Relaxed structures from a DFT study of interstitial Cu at the threading mixed (a+c) dislocation in GaN (P63mc)

They can include metastable forms and reference structures, such as a clean host or a free molecule. Learned potentials proposed many of the starting structures, and made any amorphous part.

The defect in the dipole's cell (CuGa336N336, charge +1), relaxed in r2SCAN:
673
Lattice="19.2073 -19.3712 2.4399 18.9034 19.3712 -3.2153 0 0 10.3674" pbc="T T T"
N 21.714 9.214 -1.765
N 16.955 12.009 -1.817
N 23.348 11.992 -1.777
N 20.182 11.982 -1.728
N 15.562 14.874 -1.699
N 18.794 14.761 -1.605
N 21.958 14.759 -1.607
Ga 28.034 7.457 -1.506
Ga 13.664 10.187 -1.547
Ga 15.291 7.302 -1.378
Ga 26.449 10.167 -1.367
N 20.671 17.538 -1.389
N 17.52 17.582 -1.364
Ga 16.893 10.124 -1.252
Ga 15.343 12.968 -1.254
Ga 24.912 7.423 -1.199
Ga 23.304 10.157 -1.168
Ga 24.947 12.917 -1.173
Ga 26.619 4.711 -1.131
Ga 18.545 7.354 -1.135
Ga 21.756 7.388 -1.082
Ga 20.12 10.13 -1.13
Ga 18.594 12.893 -1.081
Ga 21.791 12.904 -1.063
Ga 20.329 4.616 -0.92
Ga 23.504 4.65 -0.946
Ga 17.275 15.706 -0.914
Ga 20.417 15.675 -0.893
Ga 28.617 2.056 -0.783
Ga 22.287 1.871 -0.653
Ga 25.443 1.924 -0.716
Ga 19.145 18.462 -0.655
Ga 35.343 0.97 -0.582
Ga 32.168 1.22 -0.589
Ga 19.13 1.83 -0.639
Ga 27.288 -0.776 -0.424
N 32.608 4.823 -0.372
N 7.083 4.642 -0.279
Ga 12.85 0.545 -0.131
Ga 34.173 3.774 -0.092
N 10.359 4.582 -0.113
N 8.859 7.396 -0.073
Ga 9.889 0.847 0.034
Ga 3.583 0.923 0.075
Ga 6.745 0.917 0.05
N 10.515 10.213 0.08
N 12.12 7.333 0.217
Ga 16.771 -3.794 0.302
Ga 5.45 3.698 0.271
Ga 8.661 3.669 0.333
N 29.532 4.834 0.263
N 13.726 4.414 0.405
Ga 7.208 6.469 0.448
N 27.969 7.485 0.434
N 13.728 10.194 0.426
Ga 11.932 3.581 0.558
Ga 10.429 6.419 0.635
N 15.329 7.293 0.595
N 26.402 10.189 0.577
Ga 31.167 -6.316 0.692
N 12.198 -4.77 0.721
Ga 31.2 4.224 0.671
N 24.891 7.418 0.747
N 16.924 10.126 0.714
N 15.405 12.996 0.719
Ga 15.387 -6.583 0.824
N 26.593 4.692 0.812
N 18.567 7.334 0.828
N 20.122 10.134 0.827
N 23.282 10.166 0.781
N 24.9 12.95 0.776
N 10.64 -7.436 0.883
N 17.125 4.511 0.921
Ga 29.594 6.643 0.888
N 21.76 7.375 0.872
Ga 12.08 9.216 0.858
N 18.595 12.92 0.88
N 21.764 12.929 0.89
N 20.36 4.584 1.04
N 23.52 4.626 1.005
Ga 13.674 6.296 1.019
N 17.253 15.743 1.045
N 33.603 -1.59 1.101
Ga 28.013 9.289 1.064
Ga 13.703 12.065 1.085
N 20.382 15.713 1.061
N 7.554 -7.387 1.241
Ga 13.837 -4.055 1.178
N 25.503 1.891 1.243
N 28.727 2.014 1.18
Ga 15.278 9.179 1.202
Ga 12.272 -6.579 1.331
N 9.231 -4.665 1.27
N 30.598 -1.357 1.284
N 16.007 1.645 1.34
N 19.163 1.785 1.32
N 22.331 1.837 1.304
Ga 26.498 6.538 1.316
Ga 24.88 9.251 1.347
N 19.095 18.506 1.297
N 35.375 1.06 1.376
N 32.174 1.298 1.371
Ga 28.189 3.849 1.398
Ga 16.951 6.404 1.406
Ga 18.516 9.197 1.421
Ga 16.956 11.971 1.393
Ga 10.688 -9.234 1.5
N 6.177 -4.608 1.508
Ga 30.94 -3.36 1.473
N 27.349 -0.782 1.528
Ga 20.188 6.451 1.55
Ga 23.368 6.482 1.519
Ga 21.722 9.223 1.466
Ga 20.178 11.97 1.499
Ga 23.353 11.99 1.457
N 11.206 -1.982 1.561
N 21.063 -0.96 1.632
N 24.221 -0.915 1.583
Ga 15.595 3.518 1.576
Ga 18.795 14.739 1.633
Ga 21.948 14.744 1.627
Ga 15.659 14.769 1.601
Ga 33.541 -3.389 1.686
N 8.072 -1.847 1.691
N 14.758 -1.361 1.693
N 17.891 -1.051 1.704
Ga 18.803 3.656 1.734
Ga 25.127 3.743 1.673
Ga 9.165 -6.5 1.783
Ga 10.833 -3.818 1.849
N 29.05 -3.476 1.8
N 4.921 -1.829 1.78
Ga 35.246 -0.804 1.832
N 12.833 0.575 1.798
Ga 21.991 3.7 1.757
N 34.125 3.843 1.843
Ga 20.651 17.518 1.843
N 22.973 -3.707 1.896
N 26.128 -3.668 1.899
Ga 17.502 17.551 1.868
N 19.841 -3.746 1.992
Ga 32.152 -0.563 1.955
N 3.609 0.948 2.029
N 6.769 0.945 2.004
N 9.904 0.888 1.985
Ga 23.966 0.958 2.014
Ga 27.167 1.081 1.969
N 23.071 -14.728 2.131
N 24.783 -6.466 2.119
Ga 7.78 -3.704 2.143
Ga 17.663 0.836 2.089
Ga 20.798 0.915 2.055
N 19.901 -14.724 2.208
N 24.82 -11.978 2.242
N 23.253 -9.234 2.237
N 21.599 -6.49 2.157
N 28.015 -6.424 2.247
N 16.753 -3.879 2.237
Ga 14.654 0.583 2.24
Ga 30.492 1.933 2.165
Ga 33.854 1.992 2.17
N 5.474 3.723 2.228
N 21.623 -11.986 2.267
N 20.08 -9.252 2.346
N 26.468 -9.217 2.287
Ga 4.659 -3.688 2.276
Ga 22.691 -1.836 2.342
Ga 25.849 -1.782 2.301
Ga 28.919 -1.642 2.27
N 8.691 3.705 2.295
N 16.78 -14.665 2.408
N 18.469 -11.973 2.435
N 18.459 -6.537 2.354
Ga 19.537 -1.88 2.414
Ga 12.879 -1.394 2.4
Ga 9.716 -0.996 2.388
N 7.23 6.49 2.407
Ga 16.382 -2.031 2.519
Ga 3.383 -0.917 2.519
Ga 6.542 -0.925 2.465
N 11.967 3.604 2.516
N 31.047 3.806 2.489
Ga 19.623 -18.448 2.565
N 16.933 -9.252 2.611
Ga 24.592 -4.591 2.606
N 10.466 6.435 2.601
Ga 21.482 -15.683 2.742
N 31.33 -6.277 2.676
Ga 21.449 -4.625 2.655
Ga 27.795 -4.547 2.693
Ga 11.569 1.708 2.713
Ga 8.396 1.824 2.73
Ga 5.228 1.856 2.726
N 15.345 -11.921 2.753
Ga 23.211 -7.38 2.808
Ga 26.407 -7.35 2.844
N 15.331 -6.556 2.762
Ga 18.366 -4.682 2.838
Ga 2.066 1.854 2.761
N 29.541 6.549 2.826
N 12.124 9.2 2.831
Ga 18.344 -15.675 2.863
Ga 20.06 -12.919 2.947
Ga 23.218 -12.911 2.852
Ga 21.684 -10.158 2.925
Ga 24.858 -10.136 2.891
Ga 20.07 -7.414 2.929
Ga 7.105 4.617 2.943
Ga 32.693 4.682 2.897
Ga 28.077 -10.112 3.016
N 13.784 -9.235 3.009
N 13.72 -3.773 2.996
N 13.737 6.302 2.997
N 27.968 9.248 3.004
Ga 18.544 -10.164 3.113
Ga 29.685 -7.252 3.108
Ga 10.364 4.538 3.099
Ga 8.848 7.38 3.142
N 13.757 12.049 3.062
Ga 16.939 -12.886 3.187
N 12.206 -11.887 3.207
Ga 16.959 -7.435 3.224
N 15.317 9.171 3.175
N 12.21 -6.523 3.27
Ga 15.307 -4.717 3.318
N 28.104 3.738 3.345
N 26.449 6.484 3.26
N 24.855 9.23 3.293
Ga 10.489 10.189 3.287
Ga 15.415 -10.128 3.446
N 10.633 -9.202 3.441
Cu 31.945 -4.521 3.407
N 16.98 6.382 3.372
Ga 12.08 7.302 3.425
N 18.534 9.193 3.382
N 21.717 9.213 3.419
N 16.98 11.988 3.361
N 23.349 11.992 3.407
N 15.538 3.525 3.516
Ga 29.666 4.783 3.543
N 20.182 6.426 3.506
N 23.34 6.446 3.469
N 20.188 11.981 3.456
N 15.577 14.817 3.533
Ga 13.85 -12.76 3.603
N 33.476 -3.373 3.562
N 25.072 3.68 3.62
Ga 13.759 4.422 3.64
Ga 13.686 10.158 3.641
N 18.778 14.766 3.592
N 21.953 14.76 3.58
Ga 13.835 -7.438 3.665
N 9.105 -6.459 3.726
N 18.766 3.624 3.693
N 21.946 3.655 3.71
Ga 28.031 7.461 3.682
N 10.737 -3.733 3.783
N 35.203 -0.755 3.781
Ga 15.298 7.291 3.808
Ga 26.449 10.168 3.818
N 20.661 17.537 3.798
N 17.493 17.569 3.823
Ga 12.264 -10.092 3.87
N 32.139 -0.552 3.876
N 27.093 0.979 3.923
Ga 16.905 10.11 3.934
Ga 15.371 12.92 3.945
Ga 12.349 -4.722 3.967
N 17.617 0.792 4.038
N 20.748 0.863 4.009
N 23.906 0.898 3.97
N 30.316 1.371 3.983
Ga 24.911 7.424 3.986
Ga 23.305 10.157 4.016
Ga 24.947 12.918 4.012
Ga 10.708 -7.409 4.128
N 7.712 -3.653 4.088
N 33.854 2.091 4.12
Ga 17.081 4.558 4.136
Ga 26.615 4.715 4.059
Ga 18.55 7.348 4.05
Ga 21.758 7.387 4.103
Ga 20.124 10.129 4.055
Ga 18.598 12.892 4.103
Ga 21.792 12.905 4.121
N 4.607 -3.646 4.226
N 29 -1.753 4.208
N 14.617 0.553 4.172
Ga 23.506 4.647 4.239
N 22.654 -1.889 4.296
N 25.831 -1.842 4.256
N 12.826 -1.321 4.335
N 9.656 -0.944 4.347
Ga 20.332 4.613 4.265
Ga 17.216 15.694 4.288
Ga 20.402 15.673 4.295
N 19.492 -1.937 4.369
Ga 33.582 -1.621 4.381
N 6.482 -0.877 4.419
Ga 28.587 2.074 4.406
N 19.647 -18.412 4.522
Ga 7.58 -7.381 4.483
Ga 9.263 -4.687 4.515
N 16.382 -2.112 4.469
N 3.329 -0.874 4.472
Ga 19.135 1.827 4.545
Ga 22.295 1.866 4.53
Ga 25.452 1.911 4.471
Ga 19.123 18.455 4.527
N 21.418 -4.666 4.606
N 24.617 -4.624 4.564
Ga 35.387 1.011 4.622
Ga 32.238 1.251 4.649
Ga 15.984 1.719 4.563
N 21.496 -15.657 4.695
Ga 6.174 -4.621 4.746
N 27.939 -4.556 4.666
Ga 30.346 -0.539 4.656
N 11.506 1.792 4.671
N 2.018 1.894 4.714
N 5.183 1.895 4.679
N 8.355 1.872 4.686
N 18.343 -15.633 4.811
N 23.225 -12.892 4.805
N 24.867 -10.128 4.847
N 23.199 -7.392 4.763
N 26.429 -7.353 4.807
N 18.295 -4.743 4.782
Ga 11.155 -2.067 4.795
Ga 24.208 -0.891 4.813
Ga 27.358 -0.818 4.781
N 32.554 4.764 4.824
N 20.047 -12.901 4.896
N 21.669 -10.154 4.875
N 20.027 -7.435 4.876
Ga 8.042 -1.878 4.918
Ga 14.732 -1.279 4.931
Ga 17.873 -0.991 4.927
Ga 21.045 -0.925 4.859
N 7.084 4.64 4.904
N 28.105 -10.112 4.981
Ga 4.896 -1.85 5.011
N 16.896 -12.872 5.129
N 18.503 -10.168 5.057
N 29.736 -7.29 5.079
Ga 22.985 -3.679 5.123
Ga 26.198 -3.634 5.108
Ga 12.853 0.544 5.052
Ga 34.174 3.787 5.103
N 10.36 4.579 5.07
N 8.857 7.388 5.108
N 16.887 -7.474 5.166
Ga 19.841 -3.709 5.225
Ga 9.892 0.847 5.218
Ga 6.748 0.917 5.234
Ga 18.122 -17.487 5.286
Ga 24.784 -6.439 5.345
N 15.19 -4.811 5.254
Ga 29.593 -3.646 5.298
Ga 3.591 0.925 5.259
N 10.513 10.188 5.256
Ga 19.959 -14.749 5.443
Ga 23.111 -14.75 5.361
N 15.347 -10.167 5.388
Ga 21.605 -6.465 5.389
N 31.502 -4.421 5.361
N 12.12 7.326 5.4
N 13.751 -12.859 5.544
Ga 21.656 -11.99 5.5
Ga 24.833 -11.981 5.468
Ga 23.263 -9.219 5.467
Ga 26.462 -9.202 5.51
Ga 28.021 -6.413 5.459
Ga 16.78 -3.795 5.485
Ga 5.452 3.698 5.455
Ga 8.662 3.668 5.517
N 29.557 4.792 5.472
Ga 16.854 -14.713 5.646
Ga 20.107 -9.241 5.582
N 13.759 -7.479 5.605
Ga 18.482 -6.51 5.595
N 13.729 4.411 5.591
Ga 7.207 6.466 5.631
N 27.978 7.47 5.62
N 13.722 10.183 5.617
Ga 18.518 -11.989 5.674
Ga 11.933 3.579 5.741
N 12.199 -10.136 5.809
Ga 10.428 6.415 5.818
N 15.33 7.29 5.781
N 26.406 10.185 5.762
Ga 16.976 -9.267 5.855
Ga 31.317 -6.318 5.899
N 12.2 -4.77 5.904
Ga 31.184 4.064 5.936
N 24.894 7.415 5.931
N 16.922 10.126 5.9
N 15.38 12.962 5.911
Ga 15.396 -11.973 6.002
Ga 15.39 -6.583 6.007
N 26.6 4.682 6.001
N 18.567 7.334 6.013
Ga 12.077 9.205 6.044
N 20.12 10.135 6.012
N 23.282 10.166 5.966
N 24.899 12.949 5.96
N 10.642 -7.436 6.067
N 17.125 4.511 6.106
Ga 29.603 6.612 6.076
N 21.761 7.375 6.056
N 18.582 12.916 6.062
N 21.759 12.929 6.074
N 20.36 4.583 6.224
N 23.522 4.622 6.19
Ga 13.675 6.294 6.203
Ga 28.016 9.278 6.247
N 17.15 15.725 6.241
N 20.346 15.708 6.248
Ga 13.84 -9.264 6.254
N 33.539 -1.661 6.303
N 28.653 1.99 6.348
Ga 13.684 12.057 6.278
N 7.555 -7.386 6.425
Ga 13.841 -4.054 6.361
N 25.49 1.874 6.428
Ga 15.275 9.179 6.386
Ga 12.27 -11.922 6.451
Ga 12.274 -6.578 6.515
N 9.231 -4.664 6.454
Ga 33.167 -3.57 6.484
N 16.006 1.646 6.524
N 19.162 1.785 6.503
N 22.326 1.835 6.487
Ga 26.5 6.53 6.5
Ga 24.881 9.249 6.531
N 19.069 18.496 6.478
N 30.321 -0.574 6.585
N 35.369 1.033 6.579
N 32.239 1.318 6.571
Ga 28.189 3.821 6.603
Ga 16.951 6.404 6.59
Ga 18.514 9.199 6.604
Ga 21.721 9.224 6.65
Ga 16.942 11.978 6.583
Ga 23.349 11.991 6.64
Ga 10.69 -9.233 6.686
N 6.176 -4.607 6.693
N 11.206 -1.982 6.745
N 27.348 -0.852 6.722
Ga 20.189 6.452 6.733
Ga 23.369 6.48 6.703
Ga 20.17 11.974 6.682
Ga 15.445 14.8 6.665
N 21.064 -0.961 6.815
N 24.222 -0.924 6.767
Ga 15.591 3.52 6.756
Ga 18.734 14.74 6.802
Ga 21.927 14.746 6.807
N 8.071 -1.847 6.875
N 14.759 -1.361 6.877
N 17.891 -1.052 6.888
Ga 18.802 3.656 6.917
Ga 21.99 3.699 6.94
Ga 25.128 3.733 6.855
Ga 9.166 -6.5 6.967
Ga 10.834 -3.818 7.032
N 4.917 -1.83 6.965
Ga 35.189 -0.853 7.019
N 12.833 0.575 6.981
N 34.14 3.857 7.034
Ga 17.468 17.535 7.043
Ga 20.633 17.515 7.022
N 22.994 -3.71 7.076
N 26.179 -3.676 7.058
Ga 32.137 -0.616 7.106
Ga 27.138 1.03 7.145
N 18.079 -17.436 7.239
N 19.849 -3.747 7.174
N 3.608 0.946 7.214
N 6.769 0.943 7.188
N 9.905 0.888 7.168
Ga 20.794 0.913 7.238
Ga 23.955 0.95 7.198
Ga 30.343 1.398 7.22
N 23.073 -14.726 7.314
N 21.603 -6.49 7.34
N 24.793 -6.47 7.303
Ga 7.779 -3.704 7.327
N 29.465 -3.605 7.259
Ga 17.661 0.836 7.272
N 19.906 -14.716 7.391
N 21.624 -11.983 7.45
N 24.821 -11.978 7.425
N 23.255 -9.233 7.42
N 28.031 -6.453 7.416
N 16.756 -3.879 7.42
Ga 29.002 -1.695 7.401
Ga 14.653 0.583 7.424
Ga 33.853 2.007 7.37
N 5.472 3.72 7.412
N 20.08 -9.251 7.529
N 26.469 -9.219 7.47
N 18.459 -6.539 7.537
Ga 4.655 -3.688 7.461
Ga 22.689 -1.84 7.522
Ga 25.846 -1.799 7.487
N 8.691 3.703 7.479
N 16.779 -14.659 7.589
N 18.466 -11.971 7.618
Ga 19.537 -1.881 7.597
Ga 12.879 -1.393 7.583
Ga 9.715 -0.997 7.572
Ga 6.539 -0.926 7.649
N 7.225 6.482 7.59
Ga 16.382 -2.032 7.702
Ga 3.376 -0.919 7.703
N 11.967 3.605 7.699
Ga 19.64 -18.441 7.752
N 16.926 -9.259 7.796
Ga 21.458 -4.626 7.835
Ga 24.612 -4.596 7.779
Ga 27.814 -4.558 7.79
N 31.071 3.755 7.756
N 10.464 6.434 7.785
Ga 21.485 -15.679 7.926
N 15.325 -11.942 7.941
N 15.33 -6.558 7.945
N 31.328 -6.331 7.871
Ga 11.569 1.707 7.897
Ga 2.062 1.85 7.946
Ga 8.395 1.823 7.914
Ga 5.226 1.853 7.91
Ga 23.218 -12.91 8.035
Ga 23.214 -7.379 7.992
Ga 26.411 -7.352 8.031
Ga 18.369 -4.684 8.02
N 29.541 6.546 8.01
N 12.109 9.207 8.018
Ga 18.35 -15.661 8.05
Ga 20.061 -12.914 8.131
Ga 21.684 -10.156 8.108
Ga 24.858 -10.137 8.073
Ga 20.072 -7.413 8.113
Ga 7.103 4.612 8.127
Ga 32.678 4.698 8.065
Ga 28.072 -10.124 8.196
N 13.78 -9.24 8.193
N 13.721 -3.774 8.179
N 13.734 6.307 8.181
N 27.967 9.246 8.187
Ga 18.543 -10.163 8.296
Ga 29.657 -7.298 8.277
Ga 10.364 4.537 8.283
Ga 8.841 7.37 8.327
N 13.686 12.114 8.251
Ga 16.935 -12.883 8.372
N 12.198 -11.897 8.389
Ga 16.957 -7.439 8.407
Ga 31.257 -4.446 8.439
N 26.45 6.481 8.443
N 15.299 9.191 8.358
N 12.21 -6.525 8.454
Ga 15.308 -4.719 8.501
N 33.08 -3.575 8.481
N 28.105 3.722 8.543
N 24.854 9.229 8.477
Ga 10.457 10.173 8.475
Ga 15.406 -10.142 8.63
N 10.634 -9.207 8.626
N 16.974 6.39 8.556
Ga 12.077 7.306 8.61
N 18.524 9.202 8.566
N 15.535 3.528 8.697
Ga 29.684 4.756 8.689
N 20.178 6.431 8.69
N 23.338 6.448 8.652
Ga 13.822 -12.803 8.785
Ga 13.834 -7.442 8.849
N 25.067 3.684 8.801
Ga 13.757 4.426 8.823
N 9.105 -6.461 8.91
N 18.762 3.627 8.876
N 21.943 3.659 8.894
N 10.735 -3.734 8.967
N 35.133 -0.828 8.963
N 32.129 -0.621 9.031
Ga 12.262 -10.103 9.056
N 27.077 0.996 9.107
Ga 12.349 -4.723 9.151
N 17.612 0.795 9.221
N 20.74 0.866 9.192
N 23.895 0.904 9.155
N 30.275 1.23 9.17
Ga 10.707 -7.413 9.312
N 7.708 -3.654 9.272
N 28.865 -1.739 9.343
N 33.816 2.07 9.322
Ga 17.077 4.563 9.318
N 4.595 -3.648 9.411
N 25.776 -1.844 9.447
N 14.614 0.555 9.357
N 22.625 -1.889 9.477
Ga 33.5 -1.783 9.49
N 12.823 -1.32 9.519
N 9.653 -0.944 9.531
N 19.479 -1.936 9.551
N 6.477 -0.878 9.603
N 19.645 -18.418 9.707
Ga 7.58 -7.384 9.667
Ga 9.26 -4.688 9.698
N 27.599 -4.655 9.728
N 24.511 -4.643 9.734
N 16.376 -2.112 9.652
N 3.318 -0.877 9.656
Ga 15.981 1.722 9.746
N 21.38 -4.673 9.785
Ga 30.368 -0.706 9.824
N 21.495 -15.661 9.878
N 23.176 -7.405 9.945
Ga 6.167 -4.621 9.929
N 11.504 1.793 9.854
N 2.006 1.889 9.898
N 5.178 1.894 9.864
N 8.353 1.872 9.87
N 18.343 -15.641 9.998
N 23.221 -12.898 9.988
N 24.853 -10.142 10.03
N 26.384 -7.385 9.993
N 18.28 -4.745 9.964
Ga 11.153 -2.067 9.979
Ga 21.027 -0.92 10.043
Ga 24.172 -0.882 9.995
N 20.046 -12.905 10.08
N 21.662 -10.161 10.058
N 20.017 -7.439 10.06
Ga 8.039 -1.879 10.102
Ga 14.728 -1.278 10.115
Ga 17.865 -0.989 10.11
N 18.502 -10.168 10.24
N 28.085 -10.132 10.162
N 29.644 -7.335 10.249
Ga 28.993 -3.519 10.218
Ga 4.889 -1.85 10.193
N 16.902 -12.867 10.313
N 16.883 -7.473 10.349
N 30.763 -4.49 10.27
Ga 22.927 -3.678 10.309
Ga 26.037 -3.647 10.305
N 15.184 -4.812 10.438
Ga 19.819 -3.708 10.41
Ga 18.113 -17.501 10.471
Ga 23.109 -14.754 10.545
Ga 24.752 -6.449 10.527
Ga 19.958 -14.754 10.627
N 15.349 -10.16 10.569
Ga 21.592 -6.467 10.573
Ga 27.949 -6.42 10.646
N 13.759 -12.839 10.722
Ga 21.653 -11.995 10.684
Ga 24.828 -11.989 10.652
Ga 23.254 -9.227 10.651
Ga 26.445 -9.22 10.694
Ga 16.861 -14.708 10.833
Ga 20.105 -9.243 10.766
N 13.757 -7.479 10.789
Ga 18.476 -6.509 10.778
Ga 18.521 -11.988 10.858
N 12.198 -10.136 10.994
Ga 16.976 -9.264 11.037
Ga 15.4 -11.966 11.178
Ga 13.839 -9.265 11.436
Ga 12.27 -11.926 11.631
N 18.049 -17.46 12.423
